Relaxed structures: Cu(001) on TiC(001) (rock salt structure)

The metal film is strained to fit the substrate, and the learned potential PET-MAD placed it. DFT then relaxed the substrate's upper half and the film's two nearest planes, with the rest of the film rigid.

The substrate's slab alone (36 C and 36 Ti atoms), relaxed in r2SCAN+rVV10:
72
Lattice="9.1659 0 0 0 9.1659 0 0 0 25.1461" pbc="T T F"
C 1.528 1.527 5.5
C 4.583 1.527 5.5
C 7.639 1.527 5.5
C 1.528 4.582 5.5
C 4.583 4.582 5.5
C 7.639 4.582 5.5
C 1.528 7.637 5.5
C 4.583 7.637 5.5
C 7.639 7.637 5.5
Ti 0 0 5.599
Ti 3.056 0 5.599
Ti 6.111 0 5.599
Ti 0 3.055 5.599
Ti 3.056 3.055 5.599
Ti 6.111 3.055 5.599
Ti 0 6.11 5.599
Ti 3.056 6.11 5.599
Ti 6.111 6.11 5.599
C 0 0 7.687
C 3.055 0 7.687
C 6.111 0 7.687
Ti 1.528 1.528 7.687
Ti 4.583 1.528 7.687
Ti 7.638 1.528 7.687
C 0 3.055 7.687
C 3.055 3.055 7.687
C 6.111 3.055 7.687
Ti 1.528 4.583 7.687
Ti 4.583 4.583 7.687
Ti 7.638 4.583 7.687
C 0 6.111 7.687
C 3.055 6.111 7.687
C 6.111 6.111 7.687
Ti 1.528 7.638 7.687
Ti 4.583 7.638 7.687
Ti 7.638 7.638 7.687
Ti 0 0 9.822
Ti 3.055 0 9.822
Ti 6.111 0 9.822
C 1.528 1.528 9.842
C 4.583 1.528 9.842
C 7.638 1.528 9.842
Ti 0 3.055 9.822
Ti 3.055 3.055 9.822
Ti 6.111 3.055 9.822
C 1.528 4.583 9.842
C 4.583 4.583 9.842
C 7.638 4.583 9.842
Ti 0 6.111 9.822
Ti 3.055 6.111 9.822
Ti 6.111 6.111 9.822
C 1.528 7.638 9.842
C 4.583 7.638 9.842
C 7.638 7.638 9.842
Ti 1.528 1.528 11.922
Ti 4.583 1.528 11.922
Ti 7.638 1.528 11.922
Ti 1.528 4.583 11.922
Ti 4.583 4.583 11.922
Ti 7.638 4.583 11.922
Ti 1.528 7.638 11.922
Ti 4.583 7.638 11.922
Ti 7.638 7.638 11.922
C 0 0.001 12.026
C 3.055 0.001 12.026
C 6.11 0.001 12.026
C 0 3.056 12.026
C 3.055 3.056 12.026
C 6.11 3.056 12.026
C 0 6.111 12.026
C 3.055 6.111 12.026
C 6.11 6.111 12.026

The strained film alone (52 Cu atoms), relaxed in r2SCAN+rVV10:
52
Lattice="9.1659 0 0 0 9.1659 0 0 0 25.1461" pbc="T T F"
Cu 1.105 0.46 14.372
Cu 4.63 1.165 14.372
Cu 8.156 1.87 14.372
Cu 2.515 2.575 14.372
Cu 6.04 3.28 14.372
Cu 0.4 3.985 14.372
Cu 3.925 4.69 14.372
Cu 7.451 5.395 14.372
Cu 1.81 6.1 14.372
Cu 5.335 6.805 14.372
Cu 8.861 7.511 14.372
Cu 3.22 8.216 14.372
Cu 6.745 8.921 14.372
Cu 8.508 0.109 16.087
Cu 2.868 0.814 16.087
Cu 6.393 1.519 16.087
Cu 0.752 2.224 16.087
Cu 4.278 2.929 16.087
Cu 7.803 3.634 16.087
Cu 2.163 4.339 16.087
Cu 5.688 5.044 16.087
Cu 0.047 5.749 16.087
Cu 3.573 6.454 16.087
Cu 7.098 7.159 16.087
Cu 1.457 7.864 16.087
Cu 4.983 8.569 16.087
Cu 1.105 0.462 17.886
Cu 4.63 1.168 17.886
Cu 8.156 1.873 17.886
Cu 2.515 2.578 17.886
Cu 6.04 3.283 17.886
Cu 0.4 3.988 17.886
Cu 3.925 4.693 17.886
Cu 7.451 5.398 17.886
Cu 1.81 6.103 17.886
Cu 5.335 6.808 17.886
Cu 8.861 7.513 17.886
Cu 3.22 8.218 17.886
Cu 6.746 8.923 17.886
Cu 8.508 0.11 19.666
Cu 2.868 0.815 19.666
Cu 6.393 1.52 19.666
Cu 0.752 2.225 19.666
Cu 4.278 2.93 19.666
Cu 7.803 3.635 19.666
Cu 2.163 4.34 19.666
Cu 5.688 5.045 19.666
Cu 0.047 5.751 19.666
Cu 3.573 6.456 19.666
Cu 7.098 7.161 19.666
Cu 1.457 7.866 19.666
Cu 4.983 8.571 19.666
